Relaxed structures from a DFT study of interstitial Li at the coherent twin boundary on (111) in ZnTe (F-43m)

They can include metastable forms and reference structures, such as a clean host or a free molecule. Learned potentials proposed many of the starting structures, and made any amorphous part.

A guest at one site (LiTe120Zn120, charge +1), relaxed in r2SCAN:
241
Lattice="12.9704 -7.4884 0 0 14.9769 0 0 0 35.3345" pbc="T T T"
Te 6.487 -3.744 2.623
Te 10.8 -3.737 2.622
Te 0.001 0 2.575
Te 4.335 0.006 2.622
Te 8.648 0.001 2.624
Te 6.484 3.744 2.623
Te 10.808 3.733 2.622
Te 2.172 3.751 2.622
Te 0 7.49 2.623
Te 4.324 7.489 2.624
Te 8.636 7.494 2.622
Te 2.163 11.222 2.622
Zn 8.643 -4.989 3.509
Zn 2.202 -1.27 3.478
Zn 6.493 -1.253 3.504
Zn 10.811 -1.239 3.504
Zn 0 2.542 3.479
Zn 4.328 2.499 3.509
Zn 8.639 2.494 3.504
Zn 2.16 6.25 3.504
Zn 6.479 6.235 3.504
Zn 10.769 6.219 3.478
Zn 0 9.98 3.509
Zn 4.332 9.982 3.504
Li 0 0 5.275
Te 8.638 -4.987 6.158
Te 2.205 -1.273 6.178
Te 6.498 -1.243 6.156
Te 10.798 -1.24 6.156
Te 0 2.545 6.178
Te 4.334 2.502 6.158
Te 8.646 2.483 6.155
Te 2.172 6.248 6.155
Te 6.473 6.246 6.155
Te 10.765 6.216 6.177
Te 0 9.974 6.157
Te 4.325 9.972 6.155
Zn 10.77 -6.219 7.089
Zn 4.422 -2.553 7.1
Zn 8.65 -2.496 7.07
Zn 6.485 1.246 7.07
Zn 2.201 1.27 7.088
Zn 10.807 1.25 7.07
Zn 8.549 4.936 7.101
Zn 4.321 4.993 7.07
Zn 0 5.105 7.1
Zn 2.164 8.739 7.07
Zn 6.486 8.735 7.07
Zn 0 12.436 7.088
Te 10.806 -6.239 9.721
Te 4.327 -2.498 9.727
Te 8.648 -2.496 9.715
Te 2.164 1.249 9.721
Te 6.485 1.247 9.715
Te 10.808 1.249 9.715
Te 0 4.996 9.727
Te 4.322 4.992 9.715
Te 8.643 4.99 9.727
Te 2.162 8.737 9.715
Te 6.485 8.736 9.715
Te 0 12.478 9.721
Zn 8.639 -4.988 10.615
Zn 2.161 -1.248 10.612
Zn 6.492 -1.245 10.616
Zn 10.802 -1.244 10.615
Zn 0 2.495 10.612
Zn 4.33 2.5 10.615
Zn 8.646 2.488 10.615
Zn 2.168 6.245 10.615
Zn 6.478 6.243 10.615
Zn 10.809 6.24 10.612
Zn 0 9.976 10.614
Zn 4.324 9.977 10.615
Te 8.647 -4.992 13.248
Te 2.162 -1.249 13.245
Te 6.486 -1.248 13.249
Te 10.808 -1.247 13.249
Te 0 2.497 13.245
Te 4.323 2.496 13.248
Te 8.646 2.495 13.249
Te 2.162 6.241 13.249
Te 6.484 6.24 13.249
Te 10.808 6.24 13.245
Te 0 9.985 13.247
Te 4.324 9.984 13.249
Zn 6.485 -3.745 14.136
Zn 10.808 -3.743 14.134
Zn 0 0 14.132
Zn 4.324 0 14.134
Zn 8.647 0 14.138
Zn 2.162 3.745 14.134
Zn 6.485 3.744 14.136
Zn 10.808 3.743 14.134
Zn 0 7.489 14.136
Zn 4.323 7.488 14.137
Zn 8.645 7.488 14.134
Zn 2.162 11.231 14.134
Te 6.485 -3.744 16.774
Te 10.809 -3.744 16.773
Te 0 0 16.771
Te 4.323 0 16.773
Te 8.647 0 16.775
Te 2.161 3.744 16.773
Te 6.485 3.744 16.774
Te 10.809 3.745 16.773
Te 0 7.489 16.774
Te 4.323 7.488 16.775
Te 8.647 7.488 16.773
Te 2.162 11.233 16.773
Zn 10.809 -6.24 17.657
Zn 4.323 -2.496 17.658
Zn 8.647 -2.496 17.658
Zn 2.161 1.248 17.657
Zn 6.485 1.248 17.658
Zn 10.809 1.249 17.658
Zn 0 4.993 17.658
Zn 4.323 4.992 17.658
Zn 8.647 4.992 17.658
Zn 2.161 8.737 17.658
Zn 6.486 8.736 17.658
Zn 0 12.481 17.657
Te 10.809 -6.24 20.299
Te 4.323 -2.496 20.3
Te 8.647 -2.496 20.3
Te 2.161 1.248 20.299
Te 6.485 1.248 20.3
Te 10.809 1.249 20.3
Te 0 4.993 20.3
Te 4.323 4.992 20.3
Te 8.647 4.993 20.3
Te 2.162 8.737 20.3
Te 6.485 8.737 20.3
Te 0 12.481 20.299
Zn 8.647 -4.992 21.18
Zn 2.162 -1.248 21.18
Zn 6.485 -1.248 21.18
Zn 10.809 -1.248 21.18
Zn 0 2.496 21.18
Zn 4.323 2.496 21.18
Zn 8.647 2.496 21.18
Zn 2.162 6.241 21.18
Zn 6.485 6.241 21.18
Zn 10.809 6.241 21.18
Zn 0 9.985 21.18
Zn 4.323 9.985 21.18
Te 8.647 -4.992 23.826
Te 2.162 -1.248 23.826
Te 6.485 -1.248 23.826
Te 10.809 -1.248 23.826
Te 0 2.497 23.826
Te 4.323 2.497 23.826
Te 8.647 2.497 23.826
Te 2.162 6.241 23.826
Te 6.485 6.241 23.826
Te 10.809 6.241 23.825
Te 0 9.985 23.826
Te 4.323 9.985 23.826
Zn 6.485 -3.744 24.708
Zn 10.809 -3.744 24.708
Zn 0 0 24.708
Zn 4.323 0 24.708
Zn 8.647 0 24.708
Zn 2.162 3.745 24.708
Zn 6.485 3.745 24.708
Zn 10.809 3.745 24.708
Zn 0 7.489 24.708
Zn 4.323 7.489 24.708
Zn 8.647 7.489 24.708
Zn 2.162 11.233 24.708
Te 6.485 -3.743 27.367
Te 10.809 -3.743 27.368
Te 0 0.001 27.368
Te 4.324 0.001 27.368
Te 8.647 0.001 27.368
Te 2.162 3.745 27.368
Te 6.486 3.745 27.367
Te 10.809 3.745 27.368
Te 0 7.489 27.367
Te 4.324 7.489 27.368
Te 8.647 7.489 27.368
Te 2.162 11.233 27.368
Zn 8.647 -4.991 28.245
Zn 2.162 -1.247 28.245
Zn 6.486 -1.247 28.247
Zn 10.809 -1.247 28.247
Zn 0 2.497 28.246
Zn 4.324 2.497 28.245
Zn 8.647 2.497 28.246
Zn 2.162 6.241 28.246
Zn 6.485 6.241 28.246
Zn 10.809 6.241 28.245
Zn 0 9.985 28.244
Zn 4.324 9.985 28.246
Te 8.644 -4.99 30.896
Te 2.163 -1.248 30.898
Te 6.486 -1.247 30.898
Te 10.809 -1.247 30.898
Te 0 2.498 30.898
Te 4.326 2.499 30.896
Te 8.647 2.497 30.898
Te 2.162 6.241 30.898
Te 6.485 6.241 30.898
Te 10.808 6.241 30.898
Te 0 9.982 30.896
Te 4.324 9.985 30.897
Zn 10.806 -6.238 31.76
Zn 4.325 -2.496 31.768
Zn 8.648 -2.494 31.77
Zn 6.486 1.248 31.77
Zn 10.808 1.249 31.77
Zn 2.165 1.251 31.76
Zn 0 4.995 31.769
Zn 4.323 4.994 31.77
Zn 8.646 4.992 31.768
Zn 2.163 8.737 31.77
Zn 6.485 8.737 31.77
Zn 0 12.478 31.76
Te 10.795 -6.231 34.421
Te 4.328 -2.498 34.425
Te 8.647 -2.494 34.427
Te 6.487 1.249 34.426
Te 10.808 1.248 34.426
Te 2.176 1.257 34.421
Te 0 4.997 34.426
Te 4.324 4.994 34.426
Te 8.644 4.991 34.425
Te 2.163 8.736 34.426
Te 6.484 8.737 34.426
Te 0 12.465 34.421
Zn 0 0.001 35.18
Zn 6.489 -3.745 35.302
Zn 10.811 -3.733 35.299
Zn 4.332 -0.006 35.299
Zn 8.647 0.001 35.303
Zn 6.482 3.743 35.302
Zn 10.799 3.741 35.299
Zn 2.16 3.755 35.299
Zn 0 7.493 35.302
Zn 4.324 7.489 35.303
Zn 8.639 7.483 35.299
Zn 2.172 11.23 35.298

A guest at one site (LiTe120Zn120, charge +1), relaxed in r2SCAN:
241
Lattice="12.9704 -7.4884 0 0 14.9769 0 0 0 35.3345" pbc="T T T"
Te 6.481 -3.741 2.612
Te 10.812 -3.744 2.622
Te 0 0 2.612
Te 4.322 -0.003 2.622
Te 8.647 0 2.62
Te 2.158 3.744 2.622
Te 6.49 3.747 2.612
Te 10.807 3.747 2.622
Te 0 7.483 2.612
Te 4.324 7.488 2.62
Te 8.649 7.485 2.622
Te 2.164 11.236 2.622
Zn 8.644 -4.99 3.467
Zn 2.155 -1.244 3.484
Zn 6.488 -1.249 3.493
Zn 10.808 -1.246 3.493
Zn 0 2.488 3.484
Zn 4.328 2.498 3.467
Zn 8.646 2.495 3.493
Zn 2.163 6.242 3.493
Zn 6.483 6.24 3.493
Zn 10.816 6.244 3.484
Zn 0 9.98 3.467
Zn 4.325 9.983 3.493
Te 8.6 -4.965 6.128
Te 10.809 -1.259 6.148
Te 6.476 -1.243 6.148
Te 4.371 2.524 6.128
Te 8.657 2.502 6.148
Te 2.162 6.229 6.148
Te 6.495 6.246 6.148
Te 0 9.93 6.128
Te 4.314 9.991 6.148
Te 2.151 -1.242 6.165
Te 0 2.484 6.165
Te 10.82 6.247 6.165
Zn 10.715 -6.186 7.003
Zn 8.639 -2.475 7.044
Zn 6.508 1.245 7.044
Zn 10.795 1.231 7.044
Zn 2.257 1.303 7.003
Zn 4.332 5.013 7.044
Zn 2.176 8.719 7.044
Zn 6.464 8.733 7.044
Zn 0 12.372 7.003
Zn 4.331 -2.5 7.058
Zn 0 5 7.058
Zn 8.641 4.989 7.058
Li 0 0 8.172
Te 10.8 -6.235 9.7
Te 4.331 -2.5 9.707
Te 8.649 -2.488 9.698
Te 6.491 1.242 9.698
Te 10.801 1.246 9.698
Te 2.171 1.254 9.7
Te 0 5.001 9.707
Te 4.322 5.001 9.698
Te 8.64 4.988 9.707
Te 2.17 8.734 9.698
Te 6.479 8.731 9.698
Te 0 12.47 9.7
Zn 8.591 -4.96 10.612
Zn 2.187 -1.262 10.618
Zn 6.488 -1.248 10.608
Zn 10.807 -1.246 10.608
Zn 0 2.525 10.618
Zn 4.379 2.528 10.612
Zn 8.646 2.494 10.608
Zn 2.163 6.243 10.608
Zn 6.483 6.241 10.608
Zn 10.784 6.226 10.618
Zn 0 9.921 10.612
Zn 4.325 9.983 10.608
Te 8.652 -4.994 13.238
Te 2.161 -1.247 13.243
Te 6.488 -1.249 13.241
Te 10.809 -1.244 13.241
Te 0 2.496 13.243
Te 4.319 2.494 13.238
Te 8.644 2.495 13.241
Te 2.162 6.244 13.241
Te 6.482 6.239 13.241
Te 10.81 6.241 13.243
Te 0 9.99 13.238
Te 4.327 9.983 13.241
Zn 6.486 -3.744 14.131
Zn 10.809 -3.737 14.13
Zn 0 0 14.134
Zn 4.329 -0.003 14.13
Zn 8.647 0 14.134
Zn 6.484 3.744 14.131
Zn 10.803 3.742 14.13
Zn 2.161 3.751 14.13
Zn 0 7.49 14.131
Zn 4.324 7.489 14.134
Zn 8.642 7.485 14.13
Zn 2.168 11.23 14.13
Te 6.487 -3.745 16.767
Te 10.809 -3.744 16.766
Te 0 0.001 16.769
Te 4.323 0 16.766
Te 8.647 0.001 16.77
Te 2.162 3.745 16.766
Te 6.484 3.744 16.767
Te 10.809 3.745 16.766
Te 0 7.491 16.767
Te 4.324 7.489 16.77
Te 8.647 7.489 16.766
Te 2.162 11.233 16.766
Zn 10.808 -6.239 17.655
Zn 4.325 -2.496 17.654
Zn 8.647 -2.496 17.656
Zn 2.163 1.249 17.655
Zn 6.485 1.248 17.656
Zn 10.808 1.249 17.656
Zn 0 4.994 17.654
Zn 4.323 4.993 17.656
Zn 8.646 4.992 17.654
Zn 2.162 8.737 17.656
Zn 6.485 8.737 17.656
Zn 0 12.48 17.655
Te 10.809 -6.24 20.294
Te 4.324 -2.496 20.293
Te 8.647 -2.496 20.295
Te 2.162 1.249 20.294
Te 6.485 1.248 20.295
Te 10.809 1.249 20.295
Te 0 4.993 20.293
Te 4.323 4.992 20.295
Te 8.647 4.993 20.293
Te 2.162 8.737 20.295
Te 6.486 8.737 20.295
Te 0 12.481 20.294
Zn 8.647 -4.992 21.179
Zn 2.162 -1.248 21.178
Zn 6.485 -1.248 21.179
Zn 10.809 -1.247 21.179
Zn 0 2.497 21.178
Zn 4.323 2.496 21.179
Zn 8.647 2.497 21.179
Zn 2.161 6.241 21.179
Zn 6.485 6.24 21.179
Zn 10.808 6.241 21.178
Zn 0 9.985 21.179
Zn 4.324 9.985 21.179
Te 8.647 -4.992 23.822
Te 2.162 -1.248 23.821
Te 6.485 -1.248 23.822
Te 10.809 -1.248 23.822
Te 0 2.497 23.821
Te 4.323 2.496 23.822
Te 8.647 2.497 23.821
Te 2.162 6.241 23.821
Te 6.485 6.24 23.822
Te 10.808 6.24 23.821
Te 0 9.985 23.822
Te 4.324 9.985 23.821
Zn 6.485 -3.744 24.708
Zn 10.809 -3.744 24.708
Zn 0 0 24.706
Zn 4.323 0 24.708
Zn 8.647 0 24.707
Zn 2.162 3.745 24.708
Zn 6.485 3.744 24.708
Zn 10.808 3.744 24.708
Zn 0 7.489 24.708
Zn 4.323 7.489 24.707
Zn 8.647 7.488 24.708
Zn 2.162 11.233 24.708
Te 6.485 -3.744 27.365
Te 10.809 -3.744 27.365
Te 0 0 27.363
Te 4.324 0 27.365
Te 8.647 0 27.364
Te 2.162 3.745 27.365
Te 6.485 3.744 27.365
Te 10.809 3.744 27.365
Te 0 7.489 27.365
Te 4.324 7.489 27.364
Te 8.647 7.489 27.365
Te 2.162 11.233 27.365
Zn 8.647 -4.992 28.246
Zn 2.162 -1.248 28.245
Zn 6.486 -1.248 28.246
Zn 10.809 -1.248 28.246
Zn 0 2.496 28.245
Zn 4.324 2.496 28.246
Zn 8.647 2.496 28.246
Zn 2.162 6.241 28.246
Zn 6.485 6.241 28.246
Zn 10.809 6.241 28.245
Zn 0 9.985 28.246
Zn 4.324 9.984 28.246
Te 8.647 -4.992 30.895
Te 2.161 -1.248 30.894
Te 6.486 -1.249 30.895
Te 10.809 -1.247 30.895
Te 0 2.496 30.894
Te 4.324 2.496 30.895
Te 8.646 2.496 30.895
Te 2.162 6.241 30.895
Te 6.484 6.24 30.895
Te 10.809 6.241 30.894
Te 0 9.984 30.895
Te 4.324 9.984 30.895
Zn 10.808 -6.24 31.767
Zn 4.323 -2.496 31.766
Zn 8.648 -2.496 31.77
Zn 2.162 1.248 31.767
Zn 6.485 1.247 31.77
Zn 10.808 1.249 31.77
Zn 0 4.992 31.766
Zn 4.323 4.992 31.77
Zn 8.647 4.992 31.766
Zn 2.162 8.737 31.77
Zn 6.486 8.736 31.77
Zn 0 12.48 31.767
Te 10.808 -6.24 34.423
Te 4.323 -2.496 34.421
Te 8.649 -2.496 34.425
Te 2.163 1.248 34.422
Te 6.484 1.247 34.425
Te 10.808 1.25 34.425
Te 0 4.992 34.421
Te 4.322 4.992 34.425
Te 8.648 4.992 34.421
Te 2.163 8.738 34.425
Te 6.486 8.735 34.425
Te 0 12.48 34.422
Zn 6.485 -3.744 35.291
Zn 10.811 -3.744 35.296
Zn 0 0 35.284
Zn 4.322 -0.002 35.296
Zn 8.647 0 35.297
Zn 2.159 3.744 35.296
Zn 6.486 3.745 35.291
Zn 10.808 3.746 35.296
Zn 0 7.488 35.291
Zn 4.324 7.488 35.297
Zn 8.649 7.486 35.296
Zn 2.163 11.235 35.296

A guest at one site (LiTe120Zn120, charge +1), relaxed in r2SCAN:
241
Lattice="12.9704 -7.4884 0 0 14.9769 0 0 0 35.3345" pbc="T T T"
Te 6.486 -3.744 2.621
Te 10.808 -3.744 2.62
Te 0 0 2.62
Te 4.324 0 2.62
Te 8.647 0 2.621
Te 2.162 3.745 2.62
Te 6.486 3.745 2.62
Te 10.808 3.745 2.621
Te 0.001 7.489 2.621
Te 4.323 7.489 2.621
Te 8.647 7.488 2.621
Te 2.162 11.232 2.62
Zn 8.647 -4.993 3.494
Zn 2.162 -1.248 3.491
Zn 6.485 -1.248 3.496
Zn 10.81 -1.247 3.494
Zn 0 2.497 3.491
Zn 4.324 2.497 3.491
Zn 8.647 2.496 3.494
Zn 2.162 6.241 3.496
Zn 6.485 6.241 3.494
Zn 10.809 6.241 3.496
Zn 0 9.986 3.494
Zn 4.324 9.986 3.494
Te 8.648 -4.994 6.148
Te 2.162 -1.249 6.146
Te 10.811 -1.247 6.148
Te -0.001 2.497 6.146
Te 4.325 2.497 6.146
Te 8.647 2.495 6.148
Te 6.484 6.241 6.148
Te -0.001 9.986 6.148
Te 4.325 9.986 6.148
Te 6.486 -1.248 6.151
Te 2.162 6.241 6.151
Te 10.809 6.241 6.151
Zn 10.81 -6.24 7.026
Zn 4.323 -2.495 7.026
Zn 8.65 -2.497 7.021
Zn 2.162 1.248 7.011
Zn 6.485 1.249 7.026
Zn 10.809 1.248 7.027
Zn 0 4.992 7.026
Zn 4.324 4.992 7.026
Zn 8.645 4.991 7.021
Zn 2.162 8.74 7.021
Zn 6.485 8.737 7.027
Zn 0.001 12.482 7.026
Te 10.809 -6.237 9.696
Te 8.652 -2.499 9.688
Te 12.968 -2.498 9.696
Te 2.162 1.248 9.684
Te 10.809 1.248 9.694
Te 6.484 1.251 9.696
Te 4.326 4.99 9.696
Te 8.642 4.989 9.688
Te 2.162 8.743 9.688
Te 6.485 8.737 9.694
Te 0.003 12.48 9.696
Te 4.321 12.48 9.696
Zn 6.489 -1.25 10.546
Zn 2.162 6.245 10.546
Zn 10.805 6.238 10.546
Zn 8.644 -4.992 10.574
Zn 2.162 -1.24 10.557
Zn 10.807 -1.246 10.574
Zn 0.006 2.493 10.557
Zn 4.317 2.493 10.557
Zn 8.65 2.497 10.574
Zn 6.487 6.243 10.574
Zn -0.001 9.982 10.574
Zn 4.324 9.982 10.574
Te 8.655 -4.998 13.227
Te 6.539 -1.279 13.206
Te 10.818 -1.252 13.227
Te 2.162 -1.239 13.236
Te 0.008 2.492 13.236
Te 4.315 2.492 13.236
Te 8.639 2.49 13.227
Te 6.476 6.237 13.227
Te 10.755 6.209 13.206
Te 2.162 6.303 13.206
Te -0.001 9.995 13.227
Te 4.325 9.995 13.227
Zn 10.796 -3.737 14.132
Zn 4.43 -0.061 14.074
Zn 8.671 0.005 14.126
Zn 12.954 0.018 14.126
Zn 10.801 3.721 14.126
Zn 6.498 3.752 14.132
Zn 2.162 3.867 14.074
Zn 12.864 7.427 14.074
Zn 4.34 7.507 14.126
Zn 8.623 7.494 14.126
Zn 2.162 11.218 14.132
Zn 6.493 11.21 14.126
Li 2.162 1.248 15.005
Te 6.483 -3.743 16.766
Te 10.799 -3.738 16.768
Te 0.006 0.004 16.758
Te 4.317 0.004 16.759
Te 8.645 0.001 16.766
Te 2.162 3.737 16.759
Te 10.811 3.746 16.766
Te 6.495 3.75 16.768
Te 0 7.486 16.766
Te 4.324 7.486 16.766
Te 8.649 7.49 16.766
Te 2.162 11.222 16.768
Zn 10.794 -6.223 17.66
Zn 8.636 -2.49 17.666
Zn 12.948 -2.492 17.66
Zn 10.809 1.248 17.663
Zn 6.5 1.266 17.66
Zn 4.346 4.997 17.66
Zn 8.658 4.999 17.666
Zn 2.162 8.724 17.666
Zn 6.485 8.737 17.663
Zn 0.008 12.459 17.66
Zn 4.316 12.459 17.66
Zn 2.162 1.248 17.784
Te 4.326 -2.494 20.295
Te 8.648 -2.496 20.301
Te 6.485 1.245 20.295
Te 10.809 1.248 20.299
Te 0.003 4.994 20.295
Te 4.321 4.994 20.295
Te 8.646 4.992 20.301
Te 12.968 4.994 20.295
Te 2.162 8.738 20.301
Te 6.485 8.737 20.299
Te 10.809 8.734 20.295
Te 2.162 1.248 20.365
Zn 8.645 -4.993 21.189
Zn 12.947 -4.979 21.204
Zn 6.488 -1.25 21.192
Zn 10.808 -1.246 21.189
Zn 4.347 2.51 21.204
Zn 8.648 2.496 21.189
Zn 2.162 6.244 21.192
Zn 6.486 6.242 21.189
Zn 10.805 6.239 21.192
Zn -0.001 9.984 21.189
Zn 4.325 9.984 21.189
Zn 2.162 13.702 21.204
Te 8.648 -4.993 23.826
Te 12.967 -4.99 23.836
Te 6.486 -1.248 23.828
Te 10.809 -1.248 23.826
Te 4.327 2.498 23.836
Te 8.646 2.496 23.826
Te 2.162 6.241 23.828
Te 6.484 6.24 23.826
Te 10.808 6.24 23.828
Te 0 9.986 23.826
Te 4.324 9.986 23.826
Te 2.162 13.725 23.836
Zn 6.486 -3.745 24.719
Zn 10.804 -3.742 24.725
Zn 4.326 -0.001 24.723
Zn 8.648 0 24.719
Zn 2.162 3.747 24.723
Zn 6.49 3.747 24.725
Zn 10.808 3.743 24.719
Zn -0.001 7.49 24.719
Zn 4.324 7.49 24.719
Zn 8.646 7.489 24.719
Zn 12.968 7.487 24.723
Zn 2.162 11.228 24.725
Te 6.485 -3.744 27.369
Te 10.808 -3.743 27.373
Te 0 0 27.371
Te 4.324 0 27.371
Te 8.647 0 27.369
Te 2.162 3.745 27.371
Te 6.487 3.745 27.373
Te 10.809 3.744 27.369
Te 0 7.489 27.369
Te 4.324 7.489 27.369
Te 8.647 7.489 27.369
Te 2.162 11.232 27.373
Zn 8.646 -4.992 28.259
Zn 2.162 -1.248 28.259
Zn 6.486 -1.248 28.258
Zn 10.809 -1.247 28.259
Zn 0 2.497 28.259
Zn 4.324 2.497 28.259
Zn 8.648 2.496 28.259
Zn 2.162 6.242 28.258
Zn 6.486 6.242 28.259
Zn 10.808 6.24 28.258
Zn -0.001 9.984 28.259
Zn 4.325 9.984 28.259
Te 8.647 -4.992 30.9
Te 2.162 -1.248 30.9
Te 6.486 -1.248 30.899
Te 10.809 -1.247 30.9
Te 0 2.496 30.9
Te 4.324 2.496 30.9
Te 8.647 2.496 30.9
Te 2.162 6.241 30.899
Te 6.485 6.241 30.9
Te 10.809 6.241 30.899
Te 0 9.985 30.9
Te 4.324 9.985 30.9
Zn 10.809 -6.24 31.78
Zn 4.324 -2.496 31.78
Zn 8.647 -2.496 31.78
Zn 2.162 1.248 31.78
Zn 6.486 1.248 31.78
Zn 10.809 1.248 31.781
Zn 0 4.993 31.78
Zn 4.324 4.993 31.78
Zn 8.647 4.993 31.78
Zn 2.162 8.737 31.78
Zn 6.485 8.737 31.781
Zn 0 12.481 31.78
Te 10.809 -6.24 34.427
Te 4.324 -2.496 34.427
Te 8.647 -2.496 34.427
Te 2.162 1.248 34.427
Te 6.486 1.248 34.427
Te 10.809 1.248 34.428
Te 0 4.993 34.427
Te 4.324 4.993 34.427
Te 8.647 4.993 34.427
Te 2.162 8.737 34.427
Te 6.485 8.737 34.428
Te 0 12.481 34.427
Zn 6.486 -3.744 35.305
Zn 10.809 -3.744 35.304
Zn 0 0 35.304
Zn 4.324 0 35.304
Zn 8.647 0 35.305
Zn 2.162 3.745 35.304
Zn 6.486 3.745 35.304
Zn 10.809 3.745 35.305
Zn 0.001 7.489 35.305
Zn 4.323 7.489 35.305
Zn 8.647 7.488 35.305
Zn 2.162 11.233 35.304
